Relaxed structures: In0.3125Ga0.6875As/In0.5Al0.5As on In0.25Ga0.75As(001)

Each layer is strained to the substrate's lattice, and an alloy is one quasirandom cell.

Bulk In0.5Al0.5As, strained in its (001) plane (In0.5Al0.5As), relaxed in r2SCAN+rVV10:
{"group": "C2", "cell": {"a": 11.52, "b": 11.52, "c": 11.961, "beta": 90.0}, "sites": [["Al", "4c", 0.121, 0.625, 0.8707], ["Al", "4c", 0.1212, 0.625, 0.3793], ["Al", "4c", 0.125, 0.3791, 0.6203], ["Al", "4c", 0.125, 0.871, 0.621], ["As", "2a", 0, 0.2497, 0], ["As", "2a", 0, 0.7361, 0], ["As", "2b", 0, 0.2631, 0.5], ["As", "2b", 0, 0.7497, 0.5], ["As", "4c", 0.0066, 0.9936, 0.7402], ["As", "4c", 0.0068, 0.5071, 0.7404], ["As", "4c", 0.2365, 0.7505, 0.7498], ["As", "4c", 0.243, 0.493, 0.4907], ["As", "4c", 0.2434, 0.5063, 0.9903], ["As", "4c", 0.25, 0.7502, 0.2693], ["In", "4c", 0.1249, 0.8706, 0.1293], ["In", "4c", 0.1249, 0.3794, 0.1296], ["In", "4c", 0.1295, 0.125, 0.3795], ["In", "4c", 0.1297, 0.125, 0.8705]]}

A superlattice of the two layers (12 Al, 48 As, 15 Ga and 21 In atoms), relaxed in r2SCAN:
96
Lattice="8.1459 0 0 0 8.1459 0 0 0 35.3989" pbc="T T T"
In 0.017 4.112 0.744
In 0.021 8.101 0.736
In 4.055 8.11 0.745
Ga 4.059 4.114 0.8
As 6.031 4.167 2.229
As 2.114 4.093 2.314
As 6.114 8.051 2.298
As 2.036 8.136 2.386
Ga 2.052 2.053 3.738
In 6.102 2.053 3.735
Ga 6.097 6.094 3.714
Ga 2.049 6.099 3.752
As 4.094 6.108 5.13
As 8.125 6.095 5.113
As 0.092 2.045 5.215
As 3.985 2.037 5.232
Ga 4.075 4.103 6.552
Ga 8.144 4.102 6.552
Ga 4.075 8.114 6.553
Ga 8.144 8.113 6.554
As 2.038 4.17 7.895
As 2.048 8.044 7.914
As 6.095 0.003 7.972
As 6.108 4.071 7.953
In 2.053 2.045 9.385
Ga 6.091 2.051 9.379
Ga 2.051 6.094 9.361
Ga 6.096 6.096 9.364
As 0.015 6.108 10.704
As 8.046 2.029 10.823
As 4.058 6.032 10.777
As 4.169 2.122 10.897
Ga 4.074 4.114 12.315
In 0.011 4.108 12.357
In 0.011 8.101 12.367
In 4.07 8.111 12.358
As 5.999 4.19 13.798
As 2.155 4.067 13.861
As 6.11 8.029 13.935
As 2.046 0.01 13.993
Ga 2.085 2.073 15.345
In 6.078 2.075 15.305
Ga 2.077 6.076 15.304
Ga 6.07 6.068 15.341
As 0.008 5.993 16.649
As 0.086 2.144 16.754
As 4.064 6.102 16.771
As 4.004 2.037 16.875
Al 0.008 4.103 18.188
Al 4.067 4.1 18.199
In 0.001 8.109 18.186
Al 4.068 8.113 18.199
As 2.036 4.103 19.55
As 6.111 4.166 19.576
As 2.143 8.128 19.659
As 6 8.055 19.688
Al 6.078 6.075 21.124
In 2.077 2.078 21.178
In 6.076 2.072 21.155
In 2.074 6.078 21.229
As 8.015 6.106 22.595
As 8.143 2.034 22.711
As 4.216 5.994 22.711
As 4.083 2.143 22.827
In 4.114 8.109 24.248
Al 4.112 4.106 24.254
In 8.1 4.107 24.257
In 8.098 8.106 24.253
As 2.141 4.19 25.686
As 5.995 4.076 25.81
As 2.034 8.039 25.798
As 6.105 0.002 25.922
In 2.071 2.073 27.227
Al 6.077 2.069 27.23
Al 2.067 6.08 27.224
Al 6.079 6.082 27.229
As 8.143 6 28.554
As 8.035 2.14 28.663
As 4.076 6.109 28.661
As 4.19 2.035 28.77
Al 4.108 4.103 30.091
Al 8.103 4.105 30.091
Al 4.109 8.115 30.101
In 8.095 8.111 30.109
As 2.034 4.065 31.379
As 2.143 0.015 31.508
As 6.102 4.193 31.532
As 5.982 8.035 31.66
In 2.075 6.069 33.027
In 2.081 2.086 33.066
In 6.066 2.081 33.083
Al 6.066 6.069 33.109
As 8.075 6.103 34.479
As 0.01 2.037 34.605
As 4.134 5.99 34.622
As 4.065 2.157 34.746
